Relaxed structures from a DFT study of the reaction Si-N + H2S → Si-SH + H-N of one molecule with one Si-N bond in hydrogenated amorphous silicon carbonitride (SiCN:H) with 39% H (modelled as Si36N22C28H54)

They can include metastable forms, forms that only their symmetry keeps from distorting, and reference structures, such as a clean host or a free molecule. Many lattices were held, and may come from another functional. Learned potentials proposed many of the starting structures, and made any amorphous part.

A cell of the film with the gas or its products, at a minimum along the reaction's path (28 C, 56 H, 22 N, 1 S and 36 Si atoms), relaxed in r2SCAN+rVV10:
143
Lattice="11.2505 -0.0813 -0.3651 -0.0861 11.3931 0.3412 -0.3669 0.3356 11.7494" pbc="T T T"
Si 7.038 0.42 -0.111
H 9.11 2.843 0.082
C 9.396 3.904 0.092
Si 10.963 8.062 0.1
H 3.54 0.821 0.187
H 6.022 1.441 0.266
H 0.154 5.89 0.293
Si 4.013 6.35 0.312
Si 2.525 8.704 0.329
Si 5.428 9.027 0.346
H 9.256 9.623 0.407
N 9.468 8.667 0.667
N 0.992 9.292 0.842
Si 8.149 7.54 0.906
N 2.62 7.123 1.011
S 1.585 2.981 1.132
H 9.448 4.231 1.132
N -0.021 6.506 1.087
N 3.916 9.449 1.14
H 6.035 5.205 1.259
C 6.61 8.379 1.623
C 5.177 5.733 1.692
H 8.845 11.188 1.681
H 2.251 3.933 1.822
C 7.766 11.335 1.818
H 9.659 6.253 2.016
H 7.758 0.807 2.147
H 0.611 2.937 2.056
Si 1.346 6.733 2.119
H 4.601 4.985 2.256
N 8.727 6.6 2.261
Si 0.926 9.586 2.532
Si 7.104 9.831 2.74
Si 5.744 7.132 2.828
H 9.326 9.381 2.773
H -0.063 10.658 2.758
Si 3.944 9.351 2.914
H 10.973 4.647 2.974
N 0.539 7.996 3.094
H 2.041 1.145 3.25
N 2.141 5.715 3.243
H 4.178 2.994 3.349
N 2.404 9.959 3.366
H 5.281 11.395 3.353
H 9.689 1.075 3.526
C 5.437 10.322 3.541
H 9.386 4.208 3.578
N 4.221 7.706 3.568
C 8.639 9.254 3.629
H 1.702 4.922 3.712
C 10.453 4.227 3.838
Si 8.592 7.388 3.832
H 10.776 3.191 3.966
N 6.911 7.018 4.135
C 1.88 0.937 4.312
H 5.313 2.073 4.364
C 4.453 2.757 4.386
Si 3.078 6.655 4.411
C 9.361 0.673 4.49
H 8.304 0.937 4.627
H 0.875 1.305 4.553
H 6.081 4.933 4.553
H 5.466 10.195 4.633
Si 0.327 8.026 4.807
Si 9.535 10.212 4.925
Si 1.81 10.534 4.909
H 6.529 6.973 5.074
C 10.031 7.01 5.096
H 9.924 1.185 5.281
Si 3.005 2.015 5.271
Si 4.991 4.302 5.308
C 0.098 9.857 5.304
Si 10.535 5.232 5.413
N 1.918 7.529 5.373
N 1.926 3.327 5.511
N 3.667 5.453 5.537
H 1.011 2.978 5.789
H 8.304 4.553 6.116
Si 2.337 4.678 6.463
H 7.92 9.311 6.544
C 9.303 4.505 6.572
C 9.002 9.526 6.592
C 2.446 10.039 6.591
H 6.429 2.994 6.74
N 0.775 5.321 6.691
H 5.041 10.761 6.695
N 3.561 1.407 6.836
H 9.536 3.445 6.76
Si 9.904 7.877 6.824
C 5.605 3.692 6.975
H 6.809 6.07 7.031
Si 2.131 8.144 6.969
Si 0.641 10.046 7.124
H 0.7 6.017 7.439
Si 3.742 11.051 7.378
H 8.935 0.617 7.547
H 4.274 7.523 7.613
Si 4.24 2.731 7.822
C 0.44 8.279 7.784
H 6.404 8.426 7.925
Si 6.374 5.043 8.034
C 3.047 4.193 8.114
N 9.037 7.068 8.133
Si 9.324 10.606 8.076
Si 9.268 5.324 8.241
C 3.332 7.482 8.182
H 6.422 11.221 8.423
H 2.167 3.849 8.682
C -0.054 10.729 8.722
H 0.356 0.291 8.806
N 6.062 8.634 8.864
H 6.062 1.815 9.004
H 10.552 5.039 8.954
Si 3.621 5.747 9.04
N 3.83 10.5 9.023
H 8.003 3.471 9.085
C 7.831 4.558 9.101
N 5.355 5.878 9.158
C 5.005 1.904 9.283
Si 3.517 8.804 9.534
Si 0.463 9.014 9.502
C 8.444 9.834 9.525
Si 6.633 10.185 9.464
Si 8.873 7.978 9.651
Si 4.344 0.271 9.912
Si 5.944 7.306 9.989
H 4.971 2.601 10.131
N 10.543 8.183 10.161
N 1.986 8.99 10.349
H 2.49 1.734 10.412
H 8.961 10.318 10.361
H 7.658 1.416 10.731
H 1.924 5.421 10.847
C 3.02 5.453 10.796
C 2.883 0.846 10.929
Si 7.707 5.128 10.875
C 7.642 7.044 10.87
H 3.367 4.426 10.99
C 4.533 7.996 10.969
C 5.738 10.766 11.049
H 10.025 4.308 11.4
H 1.969 11.536 11.364
H 6.429 4.646 11.465

A cell of the film after the reaction (28 C, 56 H, 22 N, 1 S and 36 Si atoms), relaxed in r2SCAN+rVV10:
143
Lattice="11.2505 -0.0813 -0.3651 -0.0861 11.3931 0.3412 -0.3669 0.3356 11.7494" pbc="T T T"
H 11.136 5.797 -0.165
Si 7.027 0.407 -0.119
H 10.289 3.888 -0.146
Si 10.924 8.089 0.061
H 3.535 0.851 0.202
H 6.033 1.454 0.241
H 8.921 2.821 0.153
C 9.249 3.869 0.186
Si 4.032 6.29 0.269
Si 2.508 8.605 0.334
Si 5.415 8.997 0.335
H 9.22 9.674 0.436
N 11.102 6.45 0.616
N 9.44 8.707 0.641
N 0.996 9.223 0.845
Si 8.148 7.552 0.886
N 2.616 7.007 0.989
N 3.896 9.368 1.135
S 1.539 4.008 1.171
H 9.211 4.198 1.227
H 6.1 5.242 1.214
C 6.604 8.369 1.612
C 5.216 5.712 1.661
H 8.828 11.208 1.698
C 7.745 11.331 1.82
Si 1.287 6.418 1.938
H 9.653 6.26 1.975
H 7.713 0.802 2.147
H 0.842 3.442 2.171
H 4.714 4.892 2.198
N 8.723 6.604 2.237
Si 0.921 9.401 2.544
Si 7.092 9.82 2.733
Si 5.773 7.107 2.81
H 9.307 9.368 2.757
H -0.095 10.444 2.782
H 2.793 4.99 2.883
Si 3.938 9.32 2.897
H 10.893 4.658 2.966
N 0.569 7.787 3.071
H 2.107 1.105 3.188
H 4.197 2.997 3.332
H 5.26 11.383 3.32
N 2.199 5.684 3.364
N 2.384 9.86 3.366
H 9.731 1.044 3.488
C 5.415 10.312 3.522
H 9.354 4.189 3.635
N 4.263 7.685 3.575
C 8.627 9.236 3.619
Si 8.601 7.369 3.816
H 10.772 3.186 3.934
C 10.431 4.22 3.854
H 1.615 5.051 3.933
N 6.927 6.978 4.122
C 1.919 0.915 4.251
H 5.34 2.075 4.332
C 4.478 2.756 4.367
C 9.402 0.654 4.458
H 0.912 1.301 4.454
Si 3.166 6.721 4.505
H 8.351 0.939 4.601
H 6.134 4.904 4.565
H 5.437 10.2 4.616
Si 0.332 7.955 4.771
Si 9.544 10.189 4.901
Si 1.803 10.505 4.878
H 6.539 6.971 5.06
C 10.03 6.982 5.097
H 9.979 1.161 5.242
Si 3.027 1.997 5.237
Si 5.04 4.278 5.317
C 0.1 9.809 5.266
Si 10.536 5.209 5.432
N 1.93 7.506 5.39
N 1.958 3.326 5.466
N 3.727 5.451 5.56
H 1.03 2.99 5.714
H 8.346 4.465 6.174
Si 2.365 4.655 6.455
H 7.921 9.303 6.517
C 9.351 4.469 6.62
C 9.003 9.516 6.571
C 2.433 10.033 6.572
H 6.457 2.942 6.747
N 0.802 5.303 6.67
H 5.03 10.722 6.708
N 3.567 1.392 6.81
H 9.629 3.425 6.833
Si 9.899 7.865 6.812
C 5.639 3.648 6.978
H 6.87 6.003 6.978
Si 2.12 8.145 6.979
Si 0.627 10.028 7.093
H 0.733 6.002 7.417
Si 3.727 11.035 7.375
H 8.933 0.618 7.498
H 4.274 7.552 7.588
Si 4.251 2.707 7.809
C 0.432 8.268 7.775
H 6.376 8.459 7.901
Si 6.415 5.017 8.012
Si 9.316 10.609 8.049
C 3.073 4.175 8.088
N 9.024 7.065 8.12
C 3.338 7.482 8.164
Si 9.289 5.328 8.27
H 6.381 11.253 8.431
H 0.36 0.301 8.749
H 2.202 3.841 8.676
C -0.057 10.732 8.685
N 6.044 8.655 8.845
H 10.571 5.085 9.005
Si 3.659 5.741 8.989
N 3.79 10.495 9.027
H 6.029 1.819 9.075
H 8.039 3.462 9.106
C 7.851 4.547 9.111
N 5.389 5.893 9.088
C 4.959 1.895 9.303
Si 3.505 8.789 9.532
Si 0.458 9.02 9.484
C 8.418 9.854 9.497
Si 6.607 10.203 9.455
Si 8.851 7.997 9.623
Si 4.3 0.259 9.928
Si 5.949 7.311 9.954
H 4.876 2.601 10.14
N 10.511 8.233 10.122
N 1.973 8.946 10.348
H 8.938 10.328 10.336
H 2.413 1.685 10.439
H 7.661 1.366 10.714
C 3.063 5.429 10.723
H 1.965 5.435 10.755
H 3.355 4.388 10.921
Si 7.669 5.131 10.874
C 7.638 7.055 10.85
C 2.85 0.825 10.967
C 4.533 7.971 10.95
C 5.708 10.756 11.05
H 6.342 4.695 11.385
H 1.964 11.494 11.46

A cell of the film after the gas was taken out (28 C, 54 H, 22 N and 36 Si atoms), relaxed in r2SCAN+rVV10:
140
Lattice="11.2505 -0.0813 -0.3651 -0.0861 11.3931 0.3412 -0.3669 0.3356 11.7494" pbc="T T T"
Si 7.036 0.421 -0.108
H 9.171 2.843 0.064
C 9.454 3.904 0.076
Si 10.963 8.068 0.1
H 3.546 0.835 0.2
H 6.02 1.442 0.268
H 0.157 5.915 0.27
Si 4.008 6.349 0.317
Si 2.523 8.709 0.329
Si 5.425 9.025 0.348
H 9.253 9.625 0.41
N 9.466 8.668 0.667
N 0.99 9.299 0.841
Si 8.149 7.539 0.908
N 2.618 7.13 1.009
H 9.513 4.225 1.116
N -0.019 6.508 1.081
N 3.914 9.453 1.141
H 6.034 5.206 1.257
C 6.609 8.377 1.623
C 5.175 5.732 1.692
H 8.841 11.19 1.684
C 7.762 11.335 1.82
H 9.66 6.249 2.019
Si 1.349 6.726 2.117
H 7.754 0.806 2.15
H 4.592 4.985 2.25
N 8.727 6.599 2.261
Si 0.924 9.582 2.533
Si 7.101 9.829 2.741
Si 5.741 7.129 2.828
H 9.324 9.38 2.773
H -0.068 10.65 2.762
Si 3.942 9.348 2.916
H 10.989 4.637 2.974
N 0.542 7.992 3.092
H 2.025 1.151 3.24
N 2.14 5.712 3.237
H 4.173 3.012 3.352
N 2.402 9.961 3.365
H 5.28 11.392 3.358
H 9.688 1.078 3.527
C 5.434 10.318 3.544
H 9.393 4.208 3.57
H 1.755 4.86 3.645
N 4.216 7.703 3.567
C 8.637 9.253 3.629
C 10.46 4.225 3.835
Si 8.59 7.387 3.833
H 10.78 3.188 3.959
N 6.909 7.016 4.134
C 1.873 0.944 4.304
H 5.308 2.077 4.357
C 4.448 2.761 4.384
Si 3.069 6.645 4.406
C 9.359 0.673 4.49
H 8.302 0.936 4.627
H 0.871 1.31 4.552
H 6.08 4.931 4.556
H 5.465 10.19 4.635
Si 0.326 8.024 4.805
Si 9.533 10.212 4.924
Si 1.807 10.537 4.907
H 6.527 6.971 5.074
C 10.029 7.01 5.095
H 9.92 1.185 5.282
Si 3.001 2.017 5.27
Si 4.988 4.303 5.312
C 0.096 9.857 5.302
Si 10.536 5.23 5.407
N 1.917 7.528 5.372
N 1.923 3.325 5.519
N 3.663 5.451 5.538
H 1.005 2.979 5.791
H 8.3 4.556 6.109
Si 2.333 4.679 6.465
H 7.918 9.31 6.542
C 9.3 4.507 6.566
C 8.999 9.525 6.59
C 2.443 10.043 6.59
H 6.426 2.993 6.745
N 0.771 5.322 6.694
H 5.039 10.757 6.704
N 3.558 1.407 6.835
H 9.53 3.447 6.754
Si 9.903 7.877 6.821
C 5.602 3.692 6.98
H 6.802 6.071 7.043
Si 2.13 8.144 6.967
Si 0.639 10.046 7.122
H 0.696 6.02 7.439
Si 3.739 11.052 7.382
H 8.93 0.617 7.547
H 4.272 7.519 7.616
Si 4.234 2.732 7.823
C 0.439 8.28 7.783
H 6.4 8.424 7.932
Si 6.37 5.041 8.044
C 3.043 4.195 8.116
N 9.036 7.069 8.132
Si 9.319 10.606 8.075
Si 9.265 5.325 8.234
C 3.33 7.482 8.185
H 6.416 11.219 8.426
H 2.16 3.849 8.681
C -0.058 10.73 8.719
H 0.352 0.293 8.802
H 10.552 5.041 8.945
N 6.058 8.631 8.871
H 6.054 1.815 9.007
Si 3.613 5.746 9.047
N 3.823 10.506 9.029
H 8.007 3.47 9.084
C 7.834 4.557 9.103
N 5.349 5.87 9.171
C 4.997 1.907 9.286
Si 3.516 8.804 9.537
Si 0.462 9.017 9.501
C 8.44 9.835 9.525
Si 6.628 10.184 9.468
Si 8.872 7.979 9.65
Si 4.337 0.275 9.919
Si 5.943 7.301 9.995
H 4.966 2.606 10.132
N 10.541 8.187 10.161
N 1.983 8.993 10.348
H 2.486 1.748 10.424
H 8.958 10.319 10.36
H 7.654 1.417 10.734
C 3.007 5.451 10.805
C 2.877 0.861 10.943
Si 7.739 5.126 10.88
H 1.91 5.426 10.854
C 7.647 7.041 10.872
H 3.351 4.424 11.003
C 4.531 7.995 10.972
C 5.732 10.768 11.052
H 10.079 4.311 11.371
H 1.966 11.548 11.381
H 6.479 4.629 11.493

A cell of the film with the gas or its products, at a minimum along the reaction's path (28 C, 56 H, 22 N, 1 S and 36 Si atoms), relaxed in r2SCAN+rVV10:
143
Lattice="11.5693 0.2679 -0.4327 0.2692 11.4984 0.0281 -0.4302 0.0328 11.6362" pbc="T T T"
H 5.496 7.959 -0.159
C 7.863 11.161 0.131
Si 8.802 1.082 0.33
H 8.254 3.497 0.305
C 5.343 6.991 0.333
N 4.942 3.073 0.408
H 0.386 3.545 0.586
H 0.455 5.441 0.603
H 11.386 8.552 0.735
H 3.536 9.839 0.722
C 0.17 2.501 0.797
C 7.996 2.689 1.009
Si 3.397 3.762 0.966
Si 3.648 6.876 1.094
H 6.135 6.86 1.078
C 0.704 8.93 1.147
H 4.782 10.904 1.083
C 5.045 0.343 1.246
Si 1.749 1.591 1.21
H 11.003 2.796 1.166
Si 0.328 10.761 1.216
C 10.15 0.387 1.577
Si 6.255 3.169 1.575
Si 6.979 11.12 1.834
H 10.694 1.28 1.916
H 8.563 2.939 1.925
N 1.769 11.5 1.865
H 6.4 4.599 1.957
C 3.345 5.282 1.985
C 2.889 2.485 2.291
H 11.586 6.89 2.346
H 3.956 9.046 2.341
C 3.438 8.096 2.518
H 5.945 9.043 2.464
Si 4.296 1.319 2.623
H 4.265 5.133 2.58
Si 1.617 8.506 2.728
S 8.492 6.947 2.825
H 9.672 7.581 2.922
N 6.364 9.855 2.921
N 7.764 0.444 2.989
N 5.7 2.292 2.995
H 7.813 8.076 3.133
H 9.628 9.86 3.325
Si 9.666 11.343 3.252
C 0.881 6.938 3.372
Si 2.099 5.536 3.453
Si 2.101 11.389 3.545
H 5.592 6.811 3.669
N 1.439 9.831 3.843
C 3.638 0.14 3.933
Si 2.071 2.713 3.93
N 1.124 4.165 3.934
Si 6.856 1.515 4.018
Si 4.268 7.376 4.071
N 1.022 1.319 4.16
H 7.377 3.689 4.232
Si 5.355 10.434 4.276
H 0.536 7.049 4.409
N 7.709 2.834 4.681
H 10.756 5.781 4.719
N 3.31 5.975 4.678
N 10.251 0.292 4.788
H 1.168 9.547 4.772
Si 11.357 1.642 4.923
N 10.482 3.145 4.94
H 5.426 4.477 4.986
C 5.903 0.433 5.181
C 4.732 8.858 5.189
Si -0.035 4.273 5.275
H 9.534 8.672 5.311
Si 4.146 1.114 5.487
C 3.214 2.827 5.465
Si 4.048 4.588 5.525
H 8.573 5.652 5.586
Si 8.94 3.195 5.819
H 3.858 9.16 5.785
H 5.502 8.51 5.896
H 8.328 9.82 5.894
H 6.51 0.269 6.08
C 9.311 9.385 6.111
H 0.775 8.574 6.341
H 1.512 10.198 6.257
Si 10.637 10.69 6.253
C 8.66 4.938 6.413
N 0.928 4.262 6.716
N 0.723 1.501 6.823
C 0.774 9.579 6.789
Si 1.893 2.829 6.899
H 1.481 5.111 6.853
N 3.804 0.34 6.979
H 7.722 4.966 6.981
H 9.235 8.818 7.045
H 4.506 10.915 7.044
H 9.464 5.278 7.076
N 8.506 2.154 7.199
N 4.057 4.992 7.204
H 7.55 2.507 7.35
H 4.183 5.964 7.469
C 10.615 11.562 7.943
H 5.485 2.948 7.992
H 7.186 11.046 7.983
H 2.869 8.701 8.336
Si 0.316 0.897 8.377
Si 8.793 0.984 8.444
Si 4.308 3.778 8.409
Si 1.65 9.561 8.436
Si 3.281 0.833 8.527
C 2.803 2.669 8.512
H 0.723 6.137 8.744
H 11.238 5.065 8.798
N 7.74 11.39 8.763
C 2.036 11.321 8.92
H 10.842 6.745 9.249
H 9.26 8.672 9.209
H 5.562 1.166 9.347
C 0.087 5.758 9.549
Si 10.889 10.413 9.467
N 0.172 2.227 9.554
H 4.644 4.447 9.681
N 0.602 8.945 9.705
C 4.655 0.758 9.8
H 6.642 9.339 9.893
C 9.39 9.422 10.005
H 5.153 11.199 10.032
H 8.502 2.725 10.109
Si 1.769 2.752 10.08
Si 7.763 10.291 10.145
C 8.979 1.737 10.201
Si 10.781 1.895 10.467
H 3.557 9.518 10.671
Si 1.89 11.325 10.749
H 9.646 8.856 10.907
N 1.987 4.132 11.144
Si 1.03 5.586 11.132
C 0.028 11.35 11.117
H 5.043 6.243 11.21
H 6.337 0.246 11.265
C 2.295 1.435 11.285
Si 1.345 8.579 11.267
C 2.736 9.786 11.345
Si 4.133 1.458 11.458
N 1.979 6.989 11.476

A cell of the film with the gas or its products, at a minimum along the reaction's path (28 C, 56 H, 22 N, 1 S and 36 Si atoms), relaxed in r2SCAN+rVV10:
143
Lattice="11.5693 0.2679 -0.4327 0.2692 11.4984 0.0281 -0.4302 0.0328 11.6362" pbc="T T T"
Si 4.628 1.276 -0.144
C 7.937 11.523 -0.073
C 5.262 6.727 0.175
H 7.71 8.778 0.223
Si 8.951 1.253 0.318
N 5.037 2.925 0.456
H 8.328 3.636 0.473
H 0.483 5.312 0.591
H 0.531 3.516 0.68
H 3.513 9.738 0.729
C 0.291 2.471 0.848
H 6.117 6.518 0.823
H 11.37 8.54 0.763
Si 3.497 3.664 1.007
C 8.119 2.769 1.121
Si 3.659 6.801 1.11
H 4.814 10.684 1.104
Si 1.84 1.516 1.24
H 11.115 2.758 1.208
C 0.696 8.906 1.155
Si 0.365 10.744 1.232
C 5.365 11.604 1.302
S 7.394 8.869 1.526
Si 7.161 11.024 1.535
C 10.205 0.414 1.595
Si 6.323 3.067 1.65
N 1.83 11.43 1.891
H 10.792 1.254 1.994
C 3.394 5.202 2.01
H 8.649 2.994 2.063
H 6.348 4.487 2.097
C 3.001 2.368 2.326
H 11.581 6.868 2.356
H 4.08 8.95 2.382
C 3.482 8.041 2.542
H 4.308 5.116 2.624
Si 4.378 1.129 2.652
Si 1.644 8.46 2.716
N 5.785 2.089 3.001
N 8.02 11.646 3.01
Si 9.737 11.258 3.236
C 0.913 6.879 3.345
H 9.858 9.782 3.321
Si 2.115 5.462 3.431
Si 2.143 11.312 3.58
Si 2.125 2.639 3.93
N 1.16 4.08 3.886
N 1.443 9.768 3.853
H 7.456 9.846 3.915
Si 6.897 1.278 4.029
H 5.551 6.869 3.974
H 6.537 8.423 3.957
C 3.953 11.537 4.032
N 6.562 9.421 4.117
N 1.071 1.248 4.182
Si 4.158 7.365 4.201
H 7.236 3.406 4.359
H 0.603 7.004 4.392
N 7.811 2.6 4.616
H 10.826 5.75 4.661
N 3.26 5.905 4.712
Si 5.26 10.321 4.733
N 10.247 0.285 4.804
H 1.113 9.482 4.762
Si 11.389 1.616 4.924
N 10.534 3.127 4.87
H 5.411 4.428 4.893
H 8.473 5.559 5.086
Si 0.023 4.235 5.229
H 9.474 8.743 5.334
C 5.888 0.432 5.352
Si 4.144 1.121 5.517
C 3.232 2.805 5.474
Si 4.061 4.542 5.514
C 4.305 8.811 5.458
Si 8.989 3.194 5.713
H 3.292 9.055 5.798
C 8.534 4.981 6.014
C 9.333 9.379 6.214
H 8.307 9.759 6.184
H 6.447 0.433 6.29
H 4.857 8.415 6.326
H 0.73 8.573 6.347
H 1.486 10.19 6.269
Si 10.635 10.708 6.29
H 7.543 5.024 6.488
N 0.97 4.246 6.685
H 9.246 5.485 6.677
N 0.731 1.506 6.834
H 1.511 5.104 6.81
C 0.754 9.572 6.807
N 3.652 0.302 6.946
Si 1.924 2.81 6.91
H 3.886 10.789 6.877
H 9.434 8.737 7.097
N 4.174 4.922 7.194
N 8.774 2.475 7.312
H 4.267 5.89 7.485
H 8.13 3.15 7.74
H 7.361 11.236 7.828
H 5.534 2.804 7.86
C 10.642 11.616 7.958
Si 0.365 0.897 8.388
Si 8.899 1.171 8.445
Si 4.418 3.667 8.361
H 2.814 8.623 8.368
Si 3.293 0.775 8.536
C 2.868 2.629 8.513
Si 1.621 9.518 8.458
N 7.796 11.627 8.659
H 11.319 4.991 8.766
H 0.839 6.051 8.76
C 2.048 11.272 8.933
H 10.943 6.673 9.235
H 5.561 1.127 9.321
H 9.2 8.739 9.296
C 0.177 5.67 9.544
Si 10.885 10.451 9.481
N 0.292 2.218 9.576
H 4.846 4.275 9.637
N 0.552 8.927 9.721
C 4.68 0.681 9.79
H 6.632 9.601 9.811
C 9.336 9.558 10.018
Si 7.768 10.547 10.027
H 5.213 11.125 9.981
Si 1.887 2.708 10.104
H 8.742 2.952 10.141
C 9.114 1.917 10.203
Si 10.904 1.925 10.489
H 3.552 9.428 10.682
Si 1.919 11.271 10.761
H 9.528 9.081 10.985
H 6.525 0.774 11.106
Si 1.082 5.498 11.15
H 4.729 5.936 11.094
C 0.062 11.353 11.139
N 2.1 4.074 11.179
C 2.369 1.358 11.307
H 5.038 7.677 11.253
Si 1.315 8.528 11.275
C 2.726 9.709 11.345
N 1.947 6.94 11.527

A cell of the film after the reaction (28 C, 56 H, 22 N, 1 S and 36 Si atoms), relaxed in r2SCAN+rVV10:
143
Lattice="11.5693 0.2679 -0.4327 0.2692 11.4984 0.0281 -0.4302 0.0328 11.6362" pbc="T T T"
Si 4.628 1.26 -0.138
C 7.903 11.434 -0.004
Si 8.911 1.185 0.342
C 5.314 6.848 0.276
N 5.034 2.915 0.461
H 8.352 3.591 0.491
H 0.52 5.328 0.643
H 0.51 3.516 0.669
H 11.35 8.548 0.739
H 3.504 9.754 0.711
C 0.278 2.47 0.844
Si 3.498 3.668 0.996
H 6.123 6.65 0.985
C 8.114 2.729 1.134
Si 3.652 6.819 1.097
C 0.691 8.895 1.142
H 4.764 10.692 1.119
Si 1.831 1.52 1.231
H 11.103 2.753 1.205
S 8.067 8.898 1.2
Si 0.356 10.734 1.216
C 5.362 11.588 1.303
C 10.211 0.389 1.592
Si 6.327 3.053 1.652
Si 7.142 10.872 1.685
N 1.817 11.433 1.879
H 10.786 1.246 1.97
C 3.397 5.215 1.994
H 8.641 2.94 2.082
H 6.35 4.478 2.089
H 7.885 8.062 2.242
C 2.992 2.382 2.317
H 3.957 9.001 2.349
H 11.562 6.852 2.399
C 3.446 8.047 2.535
Si 4.371 1.147 2.632
H 4.314 5.126 2.602
Si 1.609 8.456 2.718
H 5.873 8.883 2.795
N 5.788 2.082 3.011
N 8.077 11.656 3.042
N 6.249 9.718 3.248
Si 9.764 11.251 3.246
Si 2.122 5.47 3.428
C 0.903 6.877 3.366
H 9.922 9.782 3.364
Si 2.096 11.33 3.567
H 7.117 9.415 3.701
H 5.589 6.875 3.827
Si 2.123 2.645 3.927
N 1.169 4.093 3.898
N 1.434 9.772 3.851
Si 6.923 1.261 4.017
C 3.889 11.581 4.018
Si 4.202 7.349 4.148
N 1.047 1.272 4.169
H 0.619 7.001 4.42
H 7.124 3.355 4.538
Si 5.185 10.373 4.529
N 7.782 2.582 4.68
H 10.817 5.758 4.659
N 3.297 5.912 4.693
N 10.26 0.302 4.812
H 1.093 9.493 4.758
Si 11.384 1.634 4.929
N 10.522 3.14 4.883
H 5.43 4.424 4.913
H 8.452 5.546 5.103
Si 0.016 4.245 5.234
C 5.889 0.337 5.267
H 9.434 8.786 5.293
C 4.507 8.796 5.372
Si 4.154 1.107 5.521
C 3.239 2.797 5.476
Si 4.072 4.54 5.518
Si 8.982 3.193 5.746
H 3.578 9.044 5.901
C 8.522 4.981 6.039
H 8.285 9.911 6.045
H 5.218 8.426 6.129
H 6.453 0.247 6.198
C 9.27 9.442 6.155
H 1.48 10.16 6.249
Si 10.631 10.718 6.283
H 0.708 8.553 6.359
H 7.538 5.027 6.523
N 0.971 4.259 6.687
H 9.242 5.493 6.688
N 0.746 1.513 6.829
H 1.512 5.116 6.812
C 0.741 9.561 6.8
Si 1.925 2.824 6.914
N 3.79 0.308 6.99
H 9.248 8.814 7.051
H 4.483 10.88 7.062
N 4.16 4.931 7.194
N 8.811 2.5 7.361
H 4.233 5.903 7.478
H 5.545 2.85 7.934
H 8.325 3.251 7.86
H 7.304 11.253 7.869
C 10.633 11.616 7.949
H 2.828 8.647 8.34
Si 0.353 0.904 8.383
Si 4.4 3.695 8.388
Si 1.626 9.529 8.441
Si 3.294 0.787 8.545
Si 8.881 1.158 8.464
C 2.86 2.636 8.517
N 7.777 11.622 8.688
H 11.232 4.983 8.845
H 0.75 6.02 8.773
C 2.042 11.284 8.918
H 9.183 8.78 9.174
H 5.56 1.117 9.337
H 10.897 6.679 9.3
Si 10.88 10.443 9.461
N 0.273 2.218 9.579
C 0.115 5.662 9.589
H 4.771 4.347 9.661
N 0.562 8.927 9.704
C 4.672 0.676 9.798
H 6.618 9.579 9.774
C 9.335 9.54 9.954
H 5.198 11.117 9.986
Si 1.87 2.705 10.106
Si 7.752 10.51 10.054
C 9.089 1.877 10.229
H 8.689 2.903 10.178
Si 10.881 1.914 10.493
H 3.55 9.434 10.669
Si 1.909 11.275 10.747
H 9.528 8.985 10.876
C 0.056 11.344 11.126
H 6.464 0.664 11.187
N 2.092 4.074 11.175
Si 1.078 5.499 11.162
H 4.901 6.084 11.158
C 2.363 1.357 11.304
Si 1.315 8.528 11.258
C 2.721 9.713 11.329
H 5.109 7.827 11.411
N 1.964 6.942 11.496
